Relaxed structures: amorphous Be0.9In0.1O1.05 on 4H-SiC

The learned potential PET-MAD made the insulator by melting and quenching. DFT then relaxed each cell, the stacks only partly.

A periodic stack with two interfaces, and hydrogen caps where the channel is cut (Be59C120H24In6O80Si120), relaxed in r2SCAN:
409
Lattice="9.2284 5.328 0 -9.2284 5.328 0 0 0 43.796" pbc="T T T"
Si -9.188 5.325 0.04
Si -1.522 2.636 0.068
Si -6.158 5.324 0.112
C 3.033 7.049 0.542
C -1.528 4.415 0.621
C 1.537 4.403 0.571
C 4.677 4.428 0.581
C -3.091 7.028 0.585
C -0.043 7.08 0.633
C 6.113 7.124 0.606
C -1.517 9.745 0.597
C 1.537 9.715 0.62
C 0.022 1.766 0.66
C -4.637 4.407 0.664
C -6.133 7.102 0.674
Si 0.008 1.778 2.531
Si 3.082 1.78 2.536
Si -4.615 4.433 2.533
Si -1.536 4.439 2.519
Si 1.536 4.43 2.495
Si 4.63 4.441 2.497
Si -3.081 7.085 2.501
Si -0.008 7.102 2.515
Si 3.067 7.093 2.486
Si 6.138 7.108 2.505
Si -1.534 9.763 2.504
Si 1.534 9.751 2.52
C -1.538 0.888 3.142
C 1.538 0.888 3.142
C -6.152 3.552 3.142
C -3.076 3.552 3.142
C 0 3.552 3.142
C 3.076 3.552 3.142
C 6.152 3.552 3.142
C -4.614 6.216 3.142
C -1.538 6.216 3.142
C 1.538 6.216 3.142
C 4.614 6.216 3.142
C 0 8.88 3.142
Si -1.538 0.888 5.036
Si 1.538 0.888 5.036
Si -6.152 3.552 5.036
Si -3.076 3.552 5.036
Si 0 3.552 5.036
Si 3.076 3.552 5.036
Si 6.152 3.552 5.036
Si -4.614 6.216 5.036
Si -1.538 6.216 5.036
Si 1.538 6.216 5.036
Si 4.614 6.216 5.036
Si 0 8.88 5.036
C -3.076 1.776 5.666
C 0 1.776 5.666
C 3.076 1.776 5.666
C -7.69 4.44 5.666
C -4.614 4.44 5.666
C -1.538 4.44 5.666
C 1.538 4.44 5.666
C 4.614 4.44 5.666
C 7.69 4.44 5.666
C -3.076 7.104 5.666
C 0 7.104 5.666
C 3.076 7.104 5.666
Si -3.076 1.776 7.554
Si 0 1.776 7.554
Si 3.076 1.776 7.554
Si -7.69 4.44 7.554
Si -4.614 4.44 7.554
Si -1.538 4.44 7.554
Si 1.538 4.44 7.554
Si 4.614 4.44 7.554
Si 7.69 4.44 7.554
Si -3.076 7.104 7.554
Si 0 7.104 7.554
Si 3.076 7.104 7.554
C 0 0 8.178
C -4.614 2.664 8.178
C -1.538 2.664 8.178
C 1.538 2.664 8.178
C 4.614 2.664 8.178
C -6.152 5.328 8.178
C -3.076 5.328 8.178
C 0 5.328 8.178
C 3.076 5.328 8.178
C 6.152 5.328 8.178
C -1.538 7.992 8.178
C 1.538 7.992 8.178
Si 0 0 10.071
Si -4.614 2.664 10.071
Si -1.538 2.664 10.071
Si 1.538 2.664 10.071
Si 4.614 2.664 10.071
Si -6.152 5.328 10.071
Si -3.076 5.328 10.071
Si 0 5.328 10.071
Si 3.076 5.328 10.071
Si 6.152 5.328 10.071
Si -1.538 7.992 10.071
Si 1.538 7.992 10.071
C -3.076 1.776 10.702
C 0 1.776 10.702
C 3.076 1.776 10.702
C -7.69 4.44 10.702
C -4.614 4.44 10.702
C -1.538 4.44 10.702
C 1.538 4.44 10.702
C 4.614 4.44 10.702
C 7.69 4.44 10.702
C -3.076 7.104 10.702
C 0 7.104 10.702
C 3.076 7.104 10.702
H -3.076 1.776 11.772
H 0 1.776 11.772
H 3.076 1.776 11.772
H -7.69 4.44 11.772
H -4.614 4.44 11.772
H -1.538 4.44 11.772
H 1.538 4.44 11.772
H 4.614 4.44 11.772
H 7.69 4.44 11.772
H -3.076 7.104 11.772
H 0 7.104 11.772
H 3.076 7.104 11.772
H -3.076 1.776 15.632
H 0 1.776 15.632
H 3.076 1.776 15.632
H -7.69 4.44 15.632
H -4.614 4.44 15.632
H -1.538 4.44 15.632
H 1.538 4.44 15.632
H 4.614 4.44 15.632
H 7.69 4.44 15.632
H -3.076 7.104 15.632
H 0 7.104 15.632
H 3.076 7.104 15.632
C -3.076 1.776 16.702
C 0 1.776 16.702
C 3.076 1.776 16.702
C -7.69 4.44 16.702
C -4.614 4.44 16.702
C -1.538 4.44 16.702
C 1.538 4.44 16.702
C 4.614 4.44 16.702
C 7.69 4.44 16.702
C -3.076 7.104 16.702
C 0 7.104 16.702
C 3.076 7.104 16.702
Si 0 0 17.333
Si -4.614 2.664 17.333
Si -1.538 2.664 17.333
Si 1.538 2.664 17.333
Si 4.614 2.664 17.333
Si -6.152 5.328 17.333
Si -3.076 5.328 17.333
Si 0 5.328 17.333
Si 3.076 5.328 17.333
Si 6.152 5.328 17.333
Si -1.538 7.992 17.333
Si 1.538 7.992 17.333
C 0 0 19.227
C -4.614 2.664 19.227
C -1.538 2.664 19.227
C 1.538 2.664 19.227
C 4.614 2.664 19.227
C -6.152 5.328 19.227
C -3.076 5.328 19.227
C 0 5.328 19.227
C 3.076 5.328 19.227
C 6.152 5.328 19.227
C -1.538 7.992 19.227
C 1.538 7.992 19.227
Si -3.076 1.776 19.85
Si 0 1.776 19.85
Si 3.076 1.776 19.85
Si -7.69 4.44 19.85
Si -4.614 4.44 19.85
Si -1.538 4.44 19.85
Si 1.538 4.44 19.85
Si 4.614 4.44 19.85
Si 7.69 4.44 19.85
Si -3.076 7.104 19.85
Si 0 7.104 19.85
Si 3.076 7.104 19.85
C -3.076 1.776 21.738
C 0 1.776 21.738
C 3.076 1.776 21.738
C -7.69 4.44 21.738
C -4.614 4.44 21.738
C -1.538 4.44 21.738
C 1.538 4.44 21.738
C 4.614 4.44 21.738
C 7.69 4.44 21.738
C -3.076 7.104 21.738
C 0 7.104 21.738
C 3.076 7.104 21.738
Si -1.538 0.888 22.369
Si 1.538 0.888 22.369
Si -6.152 3.552 22.369
Si -3.076 3.552 22.369
Si 0 3.552 22.369
Si 3.076 3.552 22.369
Si 6.152 3.552 22.369
Si -4.614 6.216 22.369
Si -1.538 6.216 22.369
Si 1.538 6.216 22.369
Si 4.614 6.216 22.369
Si 0 8.88 22.369
C -1.538 0.888 24.262
C 1.538 0.888 24.262
C -6.152 3.552 24.262
C -3.076 3.552 24.262
C 0 3.552 24.262
C 3.076 3.552 24.262
C 6.152 3.552 24.262
C -4.614 6.216 24.262
C -1.538 6.216 24.262
C 1.538 6.216 24.262
C 4.614 6.216 24.262
C 0 8.88 24.262
Si -3.075 1.784 24.933
Si 0.01 1.769 24.912
Si -4.616 4.436 24.933
Si -1.54 4.442 24.907
Si 1.536 4.44 24.873
Si 7.691 4.447 24.878
Si 4.612 4.452 24.889
Si -6.142 7.105 24.893
Si -3.083 7.109 24.894
Si -0.006 7.105 24.875
Si 3.081 7.119 24.916
Si 1.542 9.76 24.882
C 1.534 4.458 26.738
C -0.021 7.114 26.749
C 1.545 9.755 26.748
C 0.046 1.76 26.837
C -4.62 4.45 26.841
C -1.54 4.459 26.799
C 4.607 4.5 26.771
C 7.689 4.464 26.75
C -6.122 7.12 26.772
C -3.096 7.141 26.787
C 3.082 7.155 26.833
C -3.055 1.81 26.851
Si -1.556 8.013 27.346
Si 1.595 2.694 27.386
Si 4.608 2.728 27.4
Si -6.166 5.337 27.432
Si 0.003 5.341 27.37
Si -3.098 5.367 27.443
Si 3.053 5.385 27.357
Si 6.168 5.368 27.416
Si 1.505 7.998 27.395
Si 0.02 10.61 27.383
Si -1.483 2.679 27.462
Si -4.588 2.695 27.59
O 1.91 2.853 28.999
O 6.238 5.171 29.049
O -6.407 5.393 29.025
O 0.129 5.417 29.04
O 2.843 5.383 29.018
O -3.069 5.479 29.049
O -1.586 8.205 29.009
O 0.159 10.298 29.044
O -1.26 2.743 29.062
O 4.638 3.059 29.053
O 1.22 7.836 29.058
O -4.548 2.661 29.194
Be 3.183 3.884 29.549
Be -3.054 8.89 29.528
Be 1.469 6.231 29.555
Be -0.146 8.778 29.567
Be -7.733 5.571 29.683
In -1.619 4.507 30.049
Be 1.919 2.456 30.492
Be 6.21 5.531 30.605
Be -4.238 2.503 30.724
O 1.349 1.118 30.944
O 2.728 3.697 31.08
O 6.223 3.869 31.092
O 1.352 6.299 31.227
O -2.657 3.132 31.318
O 5.051 6.288 31.311
Be -0.167 6.978 31.337
O -0.295 8.632 31.306
O 7.747 5.875 31.471
O -1.379 6.113 31.542
Be -1.659 2.086 31.768
Be 1.917 4.768 31.831
Be 0.162 1.114 31.929
Be -1.672 9.602 31.862
O -4.92 3.311 32.013
Be 5.133 3.324 32.081
Be -2.73 6.258 32.219
Be 2.333 7.153 32.195
Be 0.681 9.252 32.339
O -3.992 7.174 32.429
O -0.349 2.525 32.471
Be -3.469 3.532 32.65
Be 4.415 5.703 32.561
Be -6.007 3.971 32.734
O 1.898 8.513 32.734
O -3.236 5.099 33.146
O -8.713 5.29 33.13
O 1.306 4.417 33.194
O 4.837 4.359 33.218
Be -4.586 5.954 33.161
O 3.052 6.189 33.153
Be -0.029 3.704 33.409
O -5.955 5.329 33.541
O -1.785 9.498 33.519
O -2.815 2.94 34.024
Be 8.423 5.237 34.021
Be 2.041 5.419 34.041
Be -7.415 5.483 34.034
Be 6.024 4.155 34.115
Be -2.356 4.454 34.377
O -0.792 4.405 34.611
Be -2.379 1.805 34.91
O -1.043 0.944 35.131
O -7.741 5.537 35.534
O 1.555 5.599 35.55
O 5.871 3.847 35.685
O -2.924 5.665 35.725
Be 0.156 4.47 35.83
O 5.702 6.565 35.776
O -0.106 7.918 35.853
Be 0.278 1.172 36.021
O 3.447 2.236 35.951
In -2.074 7.403 36.239
Be 4.606 7.562 36.243
O 0.7 2.768 36.26
O -4.546 3.8 36.316
Be 0.854 6.801 36.287
Be 2.233 3.005 36.517
Be 4.609 3.09 36.462
Be 6.062 5.295 36.501
In -5.907 5.417 36.49
Be -3.357 4.662 36.816
Be 2.648 5.541 36.806
O 3.471 6.836 36.957
O -0.203 4.857 37.382
O 2.584 4.177 37.498
Be -0.09 3.257 37.609
O 0.01 0.457 37.72
In 0.335 9.041 37.652
O 5.129 3.003 37.865
O 1.207 6.972 37.855
O 6.568 5.321 37.986
O -1.531 2.58 38.052
Be 2.773 7.634 38.144
O 2.394 9.267 38.078
Be -1.435 0.987 38.2
O -1.597 8.119 38.209
O -3.077 4.799 38.308
O -5.42 6.161 38.442
Be 0.457 5.754 38.516
Be 6.319 3.765 38.559
O 0.779 2.668 38.914
Be -4.998 7.642 38.944
Be -2.425 3.58 38.954
Be 0.69 1.06 39.126
Be 2.062 3.719 39.068
Be -6.331 5.038 39.269
Be -4.088 5.545 39.258
Be -1.906 7.031 39.372
Be -0.649 2.651 39.596
O 3.49 7.241 39.594
O 1.225 5 39.744
O 3.272 3.128 39.89
O -1.007 1.139 40.007
O -7.545 5.675 40.021
O -0.584 6.58 40.014
O -3.342 6.814 39.971
O -3.282 2.666 40.138
O 6.105 3.929 40.113
O -5.041 4.502 40.146
O -1.275 3.973 40.173
In 5.915 5.912 40.175
Be -4.819 2.951 40.338
Be -0.236 5.068 40.574
In 2.247 6.383 40.938
Be -3.314 8 41.088
Be -2.333 3.547 41.315
Be 3.202 3.141 41.426
Be -7.519 6.026 41.535
Be -1.096 1.009 41.622
Be -0.411 7.094 41.556
Be -4.877 4.585 41.7
O 1.847 2.43 42.12
O 4.636 2.679 42.133
O -4.972 2.875 42.106
O 3.177 5.002 42.124
O -0.071 5.488 42.138
O -1.686 7.826 42.124
O 1.147 7.77 42.076
O 0.196 0.259 42.21
O -1.46 2.554 42.223
O -3.227 4.776 42.152
O 6.639 5.597 42.154
O -6.156 5.359 42.269
Si 6.232 5.37 43.744
Si 1.461 7.937 43.74
Si 4.536 7.993 43.739
Si 1.578 2.61 43.76
Si -3.091 5.21 43.77
Si 3.109 5.241 43.771
Si -0.012 5.31 43.786
Si -4.592 7.957 43.79
Si -1.59 7.955 43.775

A periodic stack with two interfaces, and hydrogen caps where the channel is cut (Be59C120H24In6O80Si120), relaxed in r2SCAN:
409
Lattice="9.2284 5.328 0 -9.2284 5.328 0 0 0 43.7793" pbc="T T T"
Si 3.099 5.321 0.023
Si 4.653 7.925 0.003
Si 6.163 5.288 0.078
Si -1.556 8.015 0.08
Si 1.556 8.054 0.062
C -0.011 1.772 0.58
C -4.571 4.412 0.556
C -7.691 4.474 0.647
C -1.498 4.466 0.577
C 1.54 4.455 0.569
C -6.142 7.093 0.588
C 3.082 7.107 0.618
C 4.607 4.417 0.655
C -3.085 7.097 0.655
C 6.174 7.076 0.656
C 0.014 7.153 0.65
C -1.524 9.774 0.652
Si -0.004 1.771 2.485
Si -4.601 4.433 2.489
Si -1.527 4.445 2.491
Si 1.536 4.442 2.497
Si 4.61 4.431 2.528
Si 7.696 4.444 2.528
Si -7.695 4.45 2.518
Si -6.148 7.101 2.493
Si -3.083 7.1 2.525
Si 0.001 7.113 2.531
Si 3.08 7.104 2.52
Si 6.159 7.098 2.525
C -1.538 0.888 3.142
C 1.538 0.888 3.142
C -6.152 3.552 3.142
C -3.076 3.552 3.142
C 0 3.552 3.142
C 3.076 3.552 3.142
C 6.152 3.552 3.142
C -4.614 6.216 3.142
C -1.538 6.216 3.142
C 1.538 6.216 3.142
C 4.614 6.216 3.142
C 0 8.88 3.142
Si -1.538 0.888 5.036
Si 1.538 0.888 5.036
Si -6.152 3.552 5.036
Si -3.076 3.552 5.036
Si 0 3.552 5.036
Si 3.076 3.552 5.036
Si 6.152 3.552 5.036
Si -4.614 6.216 5.036
Si -1.538 6.216 5.036
Si 1.538 6.216 5.036
Si 4.614 6.216 5.036
Si 0 8.88 5.036
C -3.076 1.776 5.666
C 0 1.776 5.666
C 3.076 1.776 5.666
C -7.69 4.44 5.666
C -4.614 4.44 5.666
C -1.538 4.44 5.666
C 1.538 4.44 5.666
C 4.614 4.44 5.666
C 7.69 4.44 5.666
C -3.076 7.104 5.666
C 0 7.104 5.666
C 3.076 7.104 5.666
Si -3.076 1.776 7.554
Si 0 1.776 7.554
Si 3.076 1.776 7.554
Si -7.69 4.44 7.554
Si -4.614 4.44 7.554
Si -1.538 4.44 7.554
Si 1.538 4.44 7.554
Si 4.614 4.44 7.554
Si 7.69 4.44 7.554
Si -3.076 7.104 7.554
Si 0 7.104 7.554
Si 3.076 7.104 7.554
C 0 0 8.178
C -4.614 2.664 8.178
C -1.538 2.664 8.178
C 1.538 2.664 8.178
C 4.614 2.664 8.178
C -6.152 5.328 8.178
C -3.076 5.328 8.178
C 0 5.328 8.178
C 3.076 5.328 8.178
C 6.152 5.328 8.178
C -1.538 7.992 8.178
C 1.538 7.992 8.178
Si 0 0 10.071
Si -4.614 2.664 10.071
Si -1.538 2.664 10.071
Si 1.538 2.664 10.071
Si 4.614 2.664 10.071
Si -6.152 5.328 10.071
Si -3.076 5.328 10.071
Si 0 5.328 10.071
Si 3.076 5.328 10.071
Si 6.152 5.328 10.071
Si -1.538 7.992 10.071
Si 1.538 7.992 10.071
C -3.076 1.776 10.702
C 0 1.776 10.702
C 3.076 1.776 10.702
C -7.69 4.44 10.702
C -4.614 4.44 10.702
C -1.538 4.44 10.702
C 1.538 4.44 10.702
C 4.614 4.44 10.702
C 7.69 4.44 10.702
C -3.076 7.104 10.702
C 0 7.104 10.702
C 3.076 7.104 10.702
H -3.076 1.776 11.772
H 0 1.776 11.772
H 3.076 1.776 11.772
H -7.69 4.44 11.772
H -4.614 4.44 11.772
H -1.538 4.44 11.772
H 1.538 4.44 11.772
H 4.614 4.44 11.772
H 7.69 4.44 11.772
H -3.076 7.104 11.772
H 0 7.104 11.772
H 3.076 7.104 11.772
H -3.076 1.776 15.632
H 0 1.776 15.632
H 3.076 1.776 15.632
H -7.69 4.44 15.632
H -4.614 4.44 15.632
H -1.538 4.44 15.632
H 1.538 4.44 15.632
H 4.614 4.44 15.632
H 7.69 4.44 15.632
H -3.076 7.104 15.632
H 0 7.104 15.632
H 3.076 7.104 15.632
C -3.076 1.776 16.702
C 0 1.776 16.702
C 3.076 1.776 16.702
C -7.69 4.44 16.702
C -4.614 4.44 16.702
C -1.538 4.44 16.702
C 1.538 4.44 16.702
C 4.614 4.44 16.702
C 7.69 4.44 16.702
C -3.076 7.104 16.702
C 0 7.104 16.702
C 3.076 7.104 16.702
Si 0 0 17.333
Si -4.614 2.664 17.333
Si -1.538 2.664 17.333
Si 1.538 2.664 17.333
Si 4.614 2.664 17.333
Si -6.152 5.328 17.333
Si -3.076 5.328 17.333
Si 0 5.328 17.333
Si 3.076 5.328 17.333
Si 6.152 5.328 17.333
Si -1.538 7.992 17.333
Si 1.538 7.992 17.333
C 0 0 19.227
C -4.614 2.664 19.227
C -1.538 2.664 19.227
C 1.538 2.664 19.227
C 4.614 2.664 19.227
C -6.152 5.328 19.227
C -3.076 5.328 19.227
C 0 5.328 19.227
C 3.076 5.328 19.227
C 6.152 5.328 19.227
C -1.538 7.992 19.227
C 1.538 7.992 19.227
Si -3.076 1.776 19.85
Si 0 1.776 19.85
Si 3.076 1.776 19.85
Si -7.69 4.44 19.85
Si -4.614 4.44 19.85
Si -1.538 4.44 19.85
Si 1.538 4.44 19.85
Si 4.614 4.44 19.85
Si 7.69 4.44 19.85
Si -3.076 7.104 19.85
Si 0 7.104 19.85
Si 3.076 7.104 19.85
C -3.076 1.776 21.738
C 0 1.776 21.738
C 3.076 1.776 21.738
C -7.69 4.44 21.738
C -4.614 4.44 21.738
C -1.538 4.44 21.738
C 1.538 4.44 21.738
C 4.614 4.44 21.738
C 7.69 4.44 21.738
C -3.076 7.104 21.738
C 0 7.104 21.738
C 3.076 7.104 21.738
Si -1.538 0.888 22.369
Si 1.538 0.888 22.369
Si -6.152 3.552 22.369
Si -3.076 3.552 22.369
Si 0 3.552 22.369
Si 3.076 3.552 22.369
Si 6.152 3.552 22.369
Si -4.614 6.216 22.369
Si -1.538 6.216 22.369
Si 1.538 6.216 22.369
Si 4.614 6.216 22.369
Si 0 8.88 22.369
C -1.538 0.888 24.262
C 1.538 0.888 24.262
C -6.152 3.552 24.262
C -3.076 3.552 24.262
C 0 3.552 24.262
C 3.076 3.552 24.262
C 6.152 3.552 24.262
C -4.614 6.216 24.262
C -1.538 6.216 24.262
C 1.538 6.216 24.262
C 4.614 6.216 24.262
C 0 8.88 24.262
Si -3.071 1.772 24.918
Si -0.006 1.775 24.906
Si 3.07 1.777 24.88
Si -4.618 4.427 24.89
Si -1.544 4.441 24.906
Si 1.538 4.449 24.87
Si 4.61 4.43 24.936
Si -3.087 7.101 24.914
Si 0.003 7.106 24.852
Si 3.079 7.105 24.918
Si -1.53 9.77 24.871
Si 1.533 9.76 24.878
C 3.032 1.765 26.749
C 1.522 4.469 26.725
C -0.004 7.111 26.693
C -1.519 9.763 26.732
C -0.014 1.778 26.829
C -4.638 4.405 26.766
C -1.556 4.45 26.812
C 3.079 7.102 26.834
C 6.17 7.081 26.826
C 1.519 9.739 26.756
C 4.6 4.407 26.895
C -3.108 7.093 26.852
Si 1.511 2.721 27.338
Si -6.191 5.294 27.331
Si -0.006 5.369 27.338
Si -1.521 7.983 27.319
Si -3.128 5.295 27.427
Si 6.192 5.282 27.417
Si 1.51 7.971 27.41
Si 0.018 10.641 27.406
Si -1.532 2.682 27.49
Si 3.043 5.327 27.471
Si -4.69 7.918 27.504
Si 4.635 7.958 27.469
O -1.288 8.062 28.943
O 1.551 2.95 28.975
O 6.513 5.06 29.016
O -6.25 5.298 28.977
O 0.138 5.603 28.962
O -4.386 2.587 29.124
O -1.578 2.863 29.135
O -3.386 5.137 29.056
O 2.886 5.335 29.089
O -4.98 7.548 29.137
O 1.335 7.909 29.05
O 0.067 10.52 29.078
Be -1.316 9.562 29.513
Be -0.177 7.109 29.644
Be 2.744 2.26 29.712
Be -2.967 3.554 29.731
Be 1.475 5.04 29.715
Be -4.757 5.823 29.706
Be -7.659 5.375 29.938
Be 4.336 6.915 30.313
Be 2.095 8.299 30.351
Be 6.236 5.124 30.547
O 1.994 1.463 30.817
In 0.055 2.814 30.903
O 3.038 7.322 31.036
O -1.789 9.524 31.046
O 1.759 9.618 31.052
O -2.861 3.766 31.239
O 0.958 4.696 31.151
O 5.313 6.093 31.182
O -0.371 7.105 31.199
O -4.914 5.637 31.259
O -0.763 1.202 31.843
Be -3.748 4.866 31.846
Be -6.406 5.797 31.813
Be 8.432 5.042 31.873
Be 0.249 5.907 31.946
Be -1.236 8.132 32.111
Be 2.966 7.158 32.523
Be 1.509 9.433 32.641
Be -2.31 3.534 32.735
Be 5.44 6.207 32.77
O -0.156 9.32 32.816
O -0.697 3.4 33.113
O -6.983 5.435 33.222
Be -1.143 1.742 33.311
O -3.133 4.918 33.29
O -2.34 7.715 33.261
O -2.812 2.101 33.403
O 2.024 8.089 33.364
O 0.267 5.988 33.499
O 5.636 4.814 33.551
O 3.948 6.572 33.568
Be 0.188 4.467 33.922
Be -2.843 6.398 33.883
Be -2.932 8.914 34.122
Be 0.901 7.246 34.334
Be -0.342 9.727 34.285
O -0.684 0.586 34.408
Be 3.183 7.706 34.516
Be 4.625 5.4 34.605
Be -7.119 5.817 34.663
Be -3.568 4.585 34.848
Be -3.458 2.438 34.864
O 1.078 4.175 35.13
O -4.921 3.388 35.169
O -3.484 6.087 35.278
O -0.129 8.503 35.298
O 2.112 6.842 35.404
O 2.331 1.813 35.526
O -2.538 3.569 35.53
O 3.729 4.496 35.619
Be 2.115 5.217 35.694
O 5.579 6.426 35.719
O -2.766 8.978 35.711
O -7.406 4.867 35.918
Be 1.046 2.914 36.068
Be 3.271 3.026 36.115
In -1.58 0.985 36.202
Be -1.435 8.595 36.449
Be 0.746 9.225 36.503
O -0.386 2.607 36.676
Be -5.109 3.426 36.74
Be -1.529 3.664 36.653
Be 5.212 3.961 36.651
Be -6.96 6.061 36.754
Be 2.054 7.088 37
Be 5.076 6.491 37.224
O -4.726 7.911 37.175
O -0.719 10.014 37.192
O 2.172 3.245 37.334
In -3.373 6.278 37.292
O 1.441 5.652 37.352
O 3.671 7.338 37.444
O 1.239 8.273 37.65
O -1.693 7.569 37.76
O -4.575 4.416 37.853
O -1.935 4.633 37.855
O 5.373 4.998 37.898
O -3.071 2.074 38.115
Be 1.561 4.342 38.096
Be 3.227 2.435 38.226
O -6.496 6.25 38.187
Be -3.136 3.647 38.54
In -0.297 5.923 38.59
Be -0.83 10.149 38.689
Be -5.618 5.26 38.997
Be 6.29 6.202 39.115
Be 1.143 8.49 39.189
Be 4.951 4.333 39.279
O 0.778 4.263 39.394
Be -1.826 7.97 39.386
In 3.647 7.583 39.543
O 3.656 3.302 39.608
O 7.662 5.765 39.661
O -0.283 9.102 39.707
O -6.636 4.036 39.844
O -4.499 6.136 39.897
O 1.494 6.998 39.911
O -3.16 8.667 40.028
O 4.878 5.947 40.069
O -1.517 6.604 40.079
O -3.486 3.69 40.158
Be -4.542 7.624 40.435
Be -3.628 5.173 40.715
Be 8.519 5.005 40.751
In 2.095 4.017 40.873
Be -3.073 2.873 41.412
Be -6.946 4.138 41.395
Be 1.012 6.952 41.361
Be 4.761 5.93 41.637
Be -1.524 6.438 41.583
Be -3.045 8.835 41.633
O 1.519 2.622 42.143
O -1.777 2.716 42.133
O 3.24 5.373 42.122
O -2.852 5.491 42.086
O 0.05 5.839 42.097
O 4.802 7.585 42.124
O -4.443 8.035 42.087
O -0.052 10.528 42.092
O -6.141 5.131 42.161
O 6.03 5.079 42.208
O -1.736 7.982 42.216
O 1.607 8.152 42.167
Si 1.53 2.643 43.744
Si -1.544 2.666 43.725
Si -3.038 5.348 43.749
Si 9.221 5.326 43.704
Si -4.611 7.971 43.744
Si -6.141 5.307 43.76
Si 0.028 5.412 43.759
